Relaxed surfaces of MgIn4Se7 (C2)

Miller indices refer to the conventional cell with roughly a = 12.9 Å, b = 5.8 Å, c = 9.1 Å, beta = 98.1°. A slab's termination, or an adsorbate's site, needn't be the most stable one. Unless it was free, the lattice is the bulk crystal's, which may come from another functional.

A (001) slab (8 In, 2 Mg and 14 Se atoms), relaxed in r2SCAN with the first 11 atoms held:
24
Lattice="5.8576 0 0 -2.9288 6.5825 0 0 0 31.3455" pbc="T T F"
In -0.013 3.934 11.779
Se 1.539 1.904 12.274
Mg 5.828 0 13.069
Se -1.39 4.678 13.863
In 2.915 2.648 14.359
Se 4.263 0.542 15.055
Se 1.319 3.448 16.29
In 0.028 1.247 16.98
Se -1.33 5.951 17.629
In 2.957 4.073 18.277
Se 4.248 1.872 18.967
Se 1.451 4.477 7.045
Se 1.61 0.393 8.18
In 0.417 2.568 8.271
In 2.89 5.226 9.023
Se 4.267 3.036 9.874
Se 1.39 5.993 11.055
Se 1.376 4.753 20.242
In -0.004 2.689 20.898
Se 1.367 0.521 21.341
Mg 2.83 5.176 22.376
In 3.229 0.982 23.029
Se -1.403 3.252 23.035
Se 1.299 5.716 24.294

A (101) slab (12 In, 3 Mg and 21 Se atoms), relaxed in r2SCAN:
36
Lattice="5.8576 0 0 0 17.0682 0 0 0 24.4715" pbc="T T F"
Se 4.28 11.495 6.999
Se 3.884 15.829 7.276
Se 1.479 4.8 7.636
In 3.234 13.559 7.949
Se 1.538 9.025 8.296
In 0.409 6.836 8.657
In 5.792 10.894 8.962
Mg 3.077 0.212 9.079
Se 4.474 2.358 9.165
In 2.903 4.369 9.704
Se 1.271 13.126 9.666
Se 4.257 6.581 10.265
Se 1.251 16.836 10.783
Se 4.24 10.342 11.079
In 5.843 1.973 11.356
In 2.868 12.544 11.668
Se 1.56 3.944 11.954
Mg 5.781 5.94 12.236
Se 4.433 14.474 12.236
Se 1.56 7.936 12.517
In 2.868 16.405 12.803
In 5.843 9.907 13.116
Se 4.24 1.538 13.393
Se 1.251 12.113 13.688
Se 4.257 5.299 14.206
In 2.903 7.512 14.767
Se 1.271 15.823 14.805
Se 4.474 9.523 15.306
Mg 3.077 11.669 15.393
In 5.792 0.986 15.509
In 0.409 5.044 15.815
Se 1.538 2.855 16.176
In 3.234 15.39 16.523
Se 1.479 7.081 16.836
Se 3.884 13.12 17.195
Se 4.28 0.385 17.472

A (001) slab (16 In, 4 Mg and 28 Se atoms), relaxed in r2SCAN:
48
Lattice="5.8576 0 0 0 13.1649 0 0 0 32.5804" pbc="T T F"
Se 1.641 1.182 6.983
Se 1.471 10.113 8.211
Se 4.736 3.168 8.338
In 0.582 12.476 8.267
In 2.28 2.92 8.786
Se 1.635 5.511 9.508
Se 4.323 12.772 9.783
In 2.964 10.53 10.238
In 5.511 4.204 10.491
Se 4.431 8.453 10.857
Se 1.332 2.039 11.185
Mg 2.791 6.548 11.598
Mg 5.803 13.077 11.838
Se 1.6 11.216 12.44
Se 4.411 4.823 12.708
In 5.828 9.245 12.927
In 2.972 2.704 13.106
Se 1.306 7.14 13.65
Se 4.232 0.548 13.771
Se 4.27 10.033 14.928
Se 1.293 3.442 14.978
In 2.922 7.86 15.591
In 0.037 1.221 15.667
Se 4.507 6 16.295
Se 1.578 12.485 16.285
In 2.966 4.099 16.914
In 5.851 10.625 16.989
Se 4.222 1.878 17.602
Se 1.341 8.452 17.652
Se 1.303 4.773 18.809
Se 4.235 11.345 18.93
In 0.043 2.616 19.474
In 2.899 9.24 19.653
Se 1.482 0.498 19.872
Se 4.529 7.269 20.14
Mg 2.874 5.408 20.743
Mg 5.72 11.937 20.983
Se 4.26 3.282 21.395
Se 1.502 10.032 21.724
In 2.582 1.116 22.09
In 0.036 7.955 22.342
Se 1.395 5.713 22.797
Se 4.563 12.974 23.073
In 5.208 2.4 23.795
Se 1.808 2.152 24.242
In 3.51 6.009 24.313
Se 4.399 8.372 24.369
Se 4.569 4.138 25.597

A (100) slab (16 In, 4 Mg and 28 Se atoms), relaxed in r2SCAN:
48
Lattice="9.2071 0 0 0 11.7152 0 0 0 27.3806" pbc="T T F"
Se 5.976 10.3 6.95
Mg 8.171 11.377 7.428
Se 7.255 1.937 8.032
Se 7.559 6.994 8.076
Se 0.883 10.228 8.716
In 5.565 0.042 8.948
Se 1.217 4.389 8.912
In 5.822 6.144 9.617
Se 3.586 1.555 9.744
In 8.514 3.083 9.941
Se 3.649 7.485 9.885
In 8.245 8.717 9.854
In 1.702 11.702 10.732
In 1.815 5.805 10.91
Se 6.578 10.4 11.061
Se 6.52 4.344 11.256
Se 9.051 1.387 11.86
Se 9.114 7.295 11.893
In 4.514 2.742 11.95
In 4.614 8.894 11.951
Se 2.716 10.456 12.773
Se 2.814 4.464 12.921
Se 5.506 1.174 13.69
Mg 0.902 2.888 13.69
Se 5.506 7.275 13.69
Mg 0.902 8.842 13.69
Se 8.198 4.464 14.46
Se 8.296 10.456 14.608
In 6.498 2.742 15.43
In 6.399 8.894 15.43
Se 1.961 1.387 15.521
Se 1.898 7.295 15.488
Se 4.492 4.344 16.125
Se 4.434 10.4 16.32
In 9.197 5.805 16.47
In 0.103 11.702 16.648
In 2.498 3.083 17.44
Se 7.363 7.485 17.496
In 2.767 8.717 17.527
Se 7.426 1.555 17.637
In 5.19 6.144 17.763
In 5.447 0.042 18.432
Se 0.588 4.389 18.469
Se 0.922 10.228 18.665
Se 3.757 1.937 19.349
Se 3.453 6.994 19.305
Mg 2.841 11.377 19.953
Se 5.036 10.3 20.431

A (201) slab (24 In, 6 Mg and 42 Se atoms), relaxed in r2SCAN with the first 30 atoms held:
72
Lattice="11.7152 0 0 -2.9288 12.0299 0 0 0 29.3111" pbc="T T F"
Se -1.61 11.836 11.885
Se 4.248 11.836 11.885
Mg 2.899 4.292 12.16
Mg 8.756 4.292 12.16
Se 1.319 8.779 12.436
Se 7.176 8.779 12.436
Se -1.39 6.136 13.086
Se 4.467 6.136 13.086
In 0.028 10.737 13.654
In 5.886 10.737 13.654
Se 1.334 3.14 13.867
Se 7.192 3.14 13.867
In 2.915 7.836 14.302
In 8.773 7.836 14.302
Se 4.527 0.424 14.656
Se 10.385 0.424 14.656
In -0.013 5.041 15.009
In 5.844 5.041 15.009
Se -1.595 9.738 15.444
Se 4.263 9.738 15.444
In 2.957 2.14 15.657
In 8.815 2.14 15.657
Se 1.539 6.741 16.225
Se 7.396 6.741 16.225
Se 4.248 4.099 16.875
Se 10.105 4.099 16.875
Mg -0.03 8.585 17.151
Mg 5.828 8.585 17.151
Se 1.319 1.041 17.426
Se 7.176 1.041 17.426
Se 10.47 4.722 7.312
Se 4.54 4.672 7.389
Se 7.339 1.646 8.065
Se 1.654 1.747 8.135
Mg -1.655 11.209 8.387
Se 7.44 10.978 8.827
Se 1.154 11.098 8.829
In 9.259 6.223 8.9
In 3.374 6.192 8.998
In 6.014 3.518 9.139
In -0.012 3.463 9.183
Se -1.364 8.527 9.251
Se 4.384 8.461 9.306
In 8.799 0.789 9.948
In 3.098 1.002 10.186
Se 1.367 5.413 10.424
Se 7.309 5.534 10.408
In 2.787 9.989 10.576
In 8.735 9.885 10.769
Se 10.359 2.483 11.209
Se 4.669 2.642 11.314
Se 1.731 10.234 18.011
Se 7.441 10.394 18.09
In -0.051 2.994 18.541
In 5.716 2.887 18.736
Se -1.525 7.436 18.915
Se 4.349 7.372 18.878
In 0.166 11.882 19.127
In 8.805 0.05 19.36
Se 1.535 4.388 20.048
Se 7.34 4.361 20.04
In 8.765 9.415 20.132
In 3.105 9.359 20.171
In 6.344 6.635 20.328
In 0.442 6.697 20.395
Se 4.062 1.798 20.482
Se 10.375 1.891 20.482
Mg 1.275 1.67 20.921
Se -1.273 11.125 21.174
Se 4.384 11.265 21.238
Se 1.679 8.176 21.971
Se 7.476 8.18 21.953

A (31-1) slab (16 In, 4 Mg and 28 Se atoms), relaxed in r2SCAN with the first 17 atoms held:
48
Lattice="10.9125 0 0 -5.4347 9.5144 0 0 0 28.1651" pbc="T T F"
In -2.295 6.87 11.548
In 0.793 4.068 11.587
In 4.67 5.43 11.605
Mg 5.462 9.496 11.586
In 7.803 2.679 11.692
Se 1.559 8.116 13.944
Se 3.886 1.325 13.961
Se -0.058 0.137 14.173
Se 7.886 2.782 14.221
Se 0.691 3.914 14.176
Se 4.854 5.353 14.2
Se -2.433 6.619 14.175
In 6.284 0.955 14.935
Mg 3.128 3.581 14.973
In 3.937 7.667 14.974
In -3.098 9.029 14.992
In 0.035 6.278 15.079
Se 0.582 6.964 6.723
Se 2.872 7.741 6.854
Se -0.95 2.183 7.047
Se 6.03 1.159 7.149
Se -3.222 8.873 7.112
Se 2.826 3.592 7.161
In 1.27 1.526 8.089
In 8.394 0.566 8.188
In -0.937 8.641 8.182
Mg 2.155 5.737 8.341
In 4.772 2.821 8.54
Se -1.604 4.514 10.507
Se 6.205 7.212 10.515
Se 1.65 1.751 10.698
Se -0.595 8.568 10.707
Se 8.424 0.308 10.769
Se 2.264 6.077 10.827
Se 5.234 2.951 11.014
Se -1.069 2.589 16.892
Se 3.694 7.522 17.503
Se -2.95 9.096 17.528
Se 6.218 0.857 17.574
Se 2.87 3.678 17.588
Se -0.162 6.553 17.586
In -1.966 4.831 17.898
In 8.721 0.541 18.128
In 1.186 1.822 18.108
Mg 6.038 7.761 18.574
Se 6.715 5.244 18.905
In 4.966 2.817 19.39
Se -0.256 0.493 19.953

A (11-1) slab (12 In, 3 Mg and 21 Se atoms), relaxed in r2SCAN with the first 12 atoms held:
36
Lattice="7.2046 0 0 -3.5345 10.3242 0 0 0 27.9157" pbc="T T F"
Se 2.614 4.067 11.898
Se -0.016 7.386 12.441
In 2.519 6.643 12.513
In 0.066 9.929 13.111
Se 1.114 0.32 13.403
In 1.234 2.892 13.804
Se -1.238 3.684 13.809
In -1.253 6.213 14.47
Se 3.597 7.101 14.759
Se 1.442 10.291 15.282
Mg 4.836 2.495 15.808
Se 2.458 3.506 16.018
Se 4.832 1.861 7.111
Se 2.317 4.947 7.801
Se -0.129 8.479 7.853
In 4.691 3.982 8.378
In 3.621 0.486 8.927
In 1.751 7.262 8.868
Se 1.066 1.175 9.049
In 1.072 3.627 9.806
Se -1.005 5.115 9.991
Se 3.676 7.799 10.449
Mg 7.189 0.017 11.096
Se 4.791 0.961 11.214
Se 0.217 6.584 16.593
Se -2.381 9.955 17.079
In 0.074 9.124 17.228
In 1.276 2.161 17.999
Se 5.972 2.841 18.093
Se 3.666 6.04 18.578
In 3.321 8.527 18.638
In -0.999 5.363 18.699
Se 1.294 9.78 19.365
Se 2.59 2.359 20.104
Mg 2.107 4.775 20.255
Se 0.1 6.088 20.803
